Relaxed point defects in V7Fe2Mn6 (I4/mmm)

Each is one defect in a periodic cell, named by the atoms that it adds and removes. Nearby atoms may have rearranged, and its site needn't be the most stable one. Unless it was free, the lattice is the bulk crystal's, which may come from another functional.

One V vacancy (Fe18Mn54V62, net moment 42.2 μB), relaxed in r2SCAN:
134
Lattice="8.9068 0 0 0 8.9068 0 -13.3602 -13.3602 22.0913" pbc="T T T"
V 2.97 0 0.002
V 5.937 0 0.002
V 0 2.97 0.002
V 2.97 2.97 0.005
V 5.937 2.97 0.005
V 0 5.937 0.002
V 2.97 5.937 0.005
V 5.937 5.937 0.005
Mn 1.486 1.486 1.487
Mn 4.453 1.483 1.494
Mn 7.421 1.486 1.487
Mn 1.483 4.453 1.494
Mn 4.453 4.453 1.5
Mn 7.424 4.453 1.494
Mn 1.486 7.421 1.487
Mn 4.453 7.424 1.494
Mn 7.421 7.421 1.487
V 0 0 2.959
V 2.966 0 2.979
V 5.941 0 2.979
V 0 2.966 2.979
V 2.965 2.965 2.983
V 5.941 2.965 2.983
V 0 5.941 2.979
V 2.965 5.941 2.983
V 5.941 5.941 2.983
Mn 4.453 -1.486 4.457
Mn -1.443 -1.443 4.498
Mn 1.443 -1.443 4.498
Mn -1.443 1.443 4.498
Mn 1.443 1.443 4.498
Mn 4.453 1.486 4.457
Mn -1.486 4.453 4.457
Mn 1.486 4.453 4.457
Mn 4.453 4.453 4.465
V -2.966 -2.966 5.957
V 0 -2.976 5.956
V 2.966 -2.966 5.957
V -2.976 0 5.956
V 2.976 0 5.956
V -2.966 2.966 5.957
V 0 2.976 5.956
V 2.966 2.966 5.957
Mn -4.453 -4.453 7.408
Mn -1.488 -4.453 7.416
Mn 1.488 -4.453 7.416
Mn -4.453 -1.488 7.416
Mn -1.438 -1.438 7.374
Mn 1.438 -1.438 7.374
Mn -1.438 1.438 7.374
Mn 1.438 1.438 7.374
Mn -4.453 1.488 7.416
V -2.965 -2.965 8.934
V 0 -2.965 8.938
V 2.965 -2.965 8.934
V -2.965 0 8.938
V 2.965 0 8.938
V -2.965 2.965 8.934
V 0 2.965 8.938
V 2.965 2.965 8.934
V 0 0 8.97
Fe -4.453 -4.453 10.314
Fe -1.483 -4.453 10.32
Fe 1.483 -4.453 10.32
Fe -4.453 -1.483 10.32
Fe -1.489 -1.489 10.326
Fe 1.489 -1.489 10.326
Fe -4.453 1.483 10.32
Fe -1.489 1.489 10.326
Fe 1.489 1.489 10.326
Fe -5.936 -5.936 11.761
Fe -2.971 -5.936 11.761
Fe 0 -5.936 11.762
Fe -5.936 -2.971 11.761
Fe -2.971 -2.971 11.761
Fe 0 -2.971 11.762
Fe -5.936 0 11.762
Fe -2.971 0 11.762
Fe 0 0 11.767
V -7.422 -7.422 13.147
V -4.453 -7.422 13.146
V -1.485 -7.422 13.147
V -7.422 -4.453 13.146
V -4.453 -4.453 13.144
V -1.485 -4.453 13.146
V -7.422 -1.485 13.147
V -4.453 -1.485 13.146
V -1.485 -1.485 13.147
Mn -5.938 -5.938 14.673
Mn -2.969 -5.938 14.673
Mn 0 -5.938 14.673
Mn -5.938 -2.969 14.673
Mn -2.969 -2.969 14.673
Mn 0 -2.969 14.673
Mn -5.938 0 14.673
Mn -2.969 0 14.673
Mn 0 0 14.674
V -7.422 -7.422 16.134
V -4.453 -7.422 16.134
V -1.485 -7.422 16.134
V -7.422 -4.453 16.134
V -4.453 -4.453 16.132
V -1.485 -4.453 16.134
V -7.422 -1.485 16.134
V -4.453 -1.485 16.134
V -1.485 -1.485 16.134
Mn -8.907 -8.907 17.635
Mn -5.938 -8.907 17.634
Mn -2.969 -8.907 17.634
Mn -8.907 -5.938 17.634
Mn -5.938 -5.938 17.633
Mn -2.969 -5.938 17.633
Mn -8.907 -2.969 17.634
Mn -5.938 -2.969 17.633
Mn -2.969 -2.969 17.633
V -10.391 -10.391 19.118
V -7.423 -10.391 19.118
V -4.453 -10.391 19.117
V -10.391 -7.423 19.118
V -7.423 -7.423 19.118
V -4.453 -7.422 19.117
V -10.391 -4.453 19.117
V -7.422 -4.453 19.117
V -4.453 -4.453 19.114
Mn -11.875 -11.875 20.604
Mn -8.907 -11.875 20.609
Mn -5.938 -11.875 20.604
Mn -11.875 -8.907 20.609
Mn -8.907 -8.907 20.611
Mn -5.938 -8.907 20.609
Mn -11.875 -5.938 20.604
Mn -8.907 -5.938 20.609
Mn -5.938 -5.938 20.604
V -4.453 -4.453 22.086

One Mn vacancy (Fe18Mn53V63, net moment 37 μB), relaxed in r2SCAN:
134
Lattice="8.9068 0 0 0 8.9068 0 -13.3602 -13.3602 22.0913" pbc="T T T"
Mn 1.485 1.485 1.482
Mn 4.453 1.484 1.482
Mn 7.422 1.485 1.482
Mn 1.484 4.453 1.482
Mn 4.453 4.453 1.488
Mn 7.422 4.453 1.482
Mn 1.485 7.422 1.482
Mn 4.453 7.422 1.482
Mn 7.422 7.422 1.482
V 0 0 2.97
V 2.969 0 2.973
V 5.938 0 2.973
V 0 2.969 2.973
V 2.969 2.969 2.973
V 5.938 2.969 2.973
V 0 5.938 2.973
V 2.969 5.938 2.973
V 5.938 5.938 2.973
Mn -1.485 -1.485 4.457
Mn 1.485 -1.485 4.457
Mn 4.453 -1.484 4.457
Mn -1.485 1.485 4.457
Mn 1.485 1.485 4.457
Mn 4.453 1.484 4.457
Mn -1.484 4.453 4.457
Mn 1.484 4.453 4.457
Mn 4.453 4.453 4.461
V -2.969 -2.969 5.96
V 0 -2.969 5.959
V 2.969 -2.969 5.96
V -2.969 0 5.959
V 0 0 5.959
V 2.969 0 5.959
V -2.969 2.969 5.96
V 0 2.969 5.959
V 2.969 2.969 5.96
Mn -4.453 -4.453 7.427
Mn -1.484 -4.453 7.422
Mn 1.484 -4.453 7.422
Mn -4.453 -1.484 7.422
Mn -1.485 -1.485 7.42
Mn 1.485 -1.485 7.42
Mn -4.453 1.484 7.422
Mn -1.485 1.485 7.42
Mn 1.485 1.485 7.42
V 0 -2.97 8.949
V -2.97 0 8.949
V 0 0 8.948
V 2.97 0 8.949
V 0 2.97 8.949
V -2.969 -2.969 8.951
V 2.969 -2.969 8.951
V -2.969 2.969 8.951
V 2.969 2.969 8.951
Fe -4.453 -4.453 10.348
Fe -1.483 -4.453 10.339
Fe 1.483 -4.453 10.339
Fe -4.453 -1.483 10.339
Fe -1.486 -1.486 10.332
Fe 1.486 -1.486 10.332
Fe -4.453 1.483 10.339
Fe -1.486 1.486 10.332
Fe 1.486 1.486 10.332
Fe -5.949 -5.949 11.781
Fe -2.958 -5.949 11.781
Fe 0 -5.945 11.776
Fe -5.949 -2.958 11.781
Fe -2.958 -2.958 11.781
Fe 0 -2.962 11.776
Fe -5.945 0 11.776
Fe -2.962 0 11.776
Fe 0 0 11.775
V -7.44 -7.44 13.166
V -4.453 -7.426 13.156
V -1.466 -7.44 13.166
V -7.426 -4.453 13.156
V -4.453 -4.453 13.159
V -1.481 -4.453 13.156
V -7.44 -1.466 13.166
V -4.453 -1.481 13.156
V -1.466 -1.466 13.166
Mn -5.945 -5.945 14.677
Mn -2.962 -5.945 14.677
Mn 0 -5.915 14.669
Mn -5.945 -2.962 14.677
Mn -2.962 -2.962 14.677
Mn 0 -2.992 14.669
Mn -5.915 0 14.669
Mn -2.992 0 14.669
V -7.45 -7.45 16.101
V -4.453 -7.423 16.129
V -1.457 -7.45 16.101
V -7.423 -4.453 16.129
V -4.453 -4.453 16.131
V -1.483 -4.453 16.129
V -7.45 -1.457 16.101
V -4.453 -1.483 16.129
V -1.457 -1.457 16.101
Mn -5.945 -8.907 17.619
Mn -2.962 -8.907 17.619
Mn -8.907 -5.945 17.619
Mn -5.943 -5.943 17.624
Mn -2.964 -5.943 17.624
Mn -8.907 -2.962 17.619
Mn -5.943 -2.964 17.624
Mn -2.964 -2.964 17.624
Mn -8.907 -8.907 17.656
V -10.391 -10.391 19.104
V -7.422 -10.391 19.104
V -4.453 -10.392 19.102
V -10.391 -7.422 19.104
V -7.422 -7.422 19.104
V -4.453 -7.422 19.102
V -10.392 -4.453 19.102
V -7.422 -4.453 19.102
V -4.453 -4.453 19.103
Mn -11.877 -11.877 20.597
Mn -8.907 -11.876 20.596
Mn -5.937 -11.877 20.597
Mn -11.876 -8.907 20.596
Mn -8.907 -8.907 20.608
Mn -5.938 -8.907 20.596
Mn -11.877 -5.937 20.597
Mn -8.907 -5.938 20.596
Mn -5.937 -5.937 20.597
V -10.391 -10.391 22.084
V -7.422 -10.391 22.084
V -4.453 -10.392 22.083
V -10.391 -7.422 22.084
V -7.422 -7.422 22.084
V -4.453 -7.422 22.083
V -10.392 -4.453 22.083
V -7.422 -4.453 22.083
V -4.453 -4.453 22.078

One Fe vacancy (Fe17Mn54V63, net moment 36.3 μB), relaxed in r2SCAN:
134
Lattice="8.9068 0 0 0 8.9068 0 -13.3602 -13.3602 22.0913" pbc="T T T"
V 2.969 0 -0.001
V 5.938 0 -0.001
V 0 2.969 -0.001
V 2.969 2.969 -0.001
V 5.938 2.969 -0.001
V 0 5.938 -0.001
V 2.969 5.938 -0.001
V 5.938 5.938 -0.001
Mn 1.484 1.484 1.486
Mn 4.453 1.484 1.487
Mn 7.422 1.484 1.486
Mn 1.484 4.453 1.487
Mn 4.453 4.453 1.489
Mn 7.423 4.453 1.487
Mn 1.484 7.422 1.486
Mn 4.453 7.423 1.487
Mn 7.422 7.422 1.486
V 0 0 2.978
V 2.969 0 2.979
V 5.938 0 2.979
V 0 2.969 2.979
V 2.969 2.969 2.978
V 5.938 2.969 2.978
V 0 5.938 2.979
V 2.969 5.938 2.978
V 5.938 5.938 2.978
Mn -1.485 -1.485 4.461
Mn 1.485 -1.485 4.461
Mn 4.453 -1.484 4.462
Mn -1.485 1.485 4.461
Mn 1.485 1.485 4.461
Mn 4.453 1.484 4.462
Mn -1.484 4.453 4.462
Mn 1.484 4.453 4.462
Mn 4.453 4.453 4.467
V -2.969 -2.969 5.963
V 0 -2.97 5.966
V 2.969 -2.969 5.963
V -2.97 0 5.966
V 0 0 5.966
V 2.97 0 5.966
V -2.969 2.969 5.963
V 0 2.97 5.966
V 2.969 2.969 5.963
Mn -4.453 -4.453 7.437
Mn -1.482 -4.453 7.426
Mn 1.482 -4.453 7.426
Mn -4.453 -1.482 7.426
Mn -1.487 -1.487 7.423
Mn 1.487 -1.487 7.423
Mn -4.453 1.482 7.426
Mn -1.487 1.487 7.423
Mn 1.487 1.487 7.423
V -2.965 -2.965 8.95
V 0 -2.964 8.961
V 2.965 -2.965 8.95
V -2.964 0 8.961
V 0 0 8.955
V 2.964 0 8.961
V -2.965 2.965 8.95
V 0 2.964 8.961
V 2.965 2.965 8.95
Fe -4.453 -4.453 10.336
Fe -1.484 -4.453 10.328
Fe 1.484 -4.453 10.328
Fe -4.453 -1.484 10.328
Fe -4.453 1.484 10.328
Fe -1.455 -1.455 10.372
Fe 1.455 -1.455 10.372
Fe -1.455 1.455 10.372
Fe 1.455 1.455 10.372
Fe -5.939 -5.939 11.765
Fe -2.968 -5.939 11.765
Fe 0 -5.912 11.779
Fe -5.939 -2.968 11.765
Fe -2.968 -2.968 11.765
Fe 0 -2.994 11.779
Fe -5.912 0 11.779
Fe -2.994 0 11.779
V -7.436 -7.436 13.111
V -4.453 -7.419 13.149
V -1.471 -7.436 13.111
V -7.419 -4.453 13.149
V -4.453 -4.453 13.145
V -1.488 -4.453 13.149
V -7.436 -1.471 13.111
V -4.453 -1.488 13.149
V -1.471 -1.471 13.111
Mn -5.945 -5.945 14.665
Mn -2.962 -5.945 14.665
Mn 0 -5.945 14.664
Mn -5.945 -2.962 14.665
Mn -2.962 -2.962 14.665
Mn 0 -2.962 14.664
Mn -5.945 0 14.664
Mn -2.962 0 14.664
Mn 0 0 14.676
V -7.423 -7.423 16.126
V -4.453 -7.423 16.126
V -1.484 -7.423 16.126
V -7.423 -4.453 16.126
V -4.453 -4.453 16.124
V -1.484 -4.453 16.126
V -7.423 -1.484 16.126
V -4.453 -1.484 16.126
V -1.484 -1.484 16.126
Mn -8.907 -8.907 17.635
Mn -5.938 -8.907 17.628
Mn -2.969 -8.907 17.628
Mn -8.907 -5.938 17.628
Mn -5.938 -5.938 17.627
Mn -2.969 -5.938 17.627
Mn -8.907 -2.969 17.628
Mn -5.938 -2.969 17.627
Mn -2.969 -2.969 17.627
V -10.391 -10.391 19.111
V -7.422 -10.391 19.111
V -4.453 -10.392 19.11
V -10.391 -7.422 19.111
V -7.422 -7.422 19.111
V -4.453 -7.422 19.11
V -10.392 -4.453 19.11
V -7.422 -4.453 19.11
V -4.453 -4.453 19.106
Mn -11.876 -11.876 20.601
Mn -8.907 -11.876 20.602
Mn -5.938 -11.876 20.601
Mn -11.876 -8.907 20.602
Mn -8.907 -8.907 20.606
Mn -5.938 -8.907 20.602
Mn -11.876 -5.938 20.601
Mn -8.907 -5.938 20.602
Mn -5.938 -5.938 20.601
V -4.453 -4.453 22.088
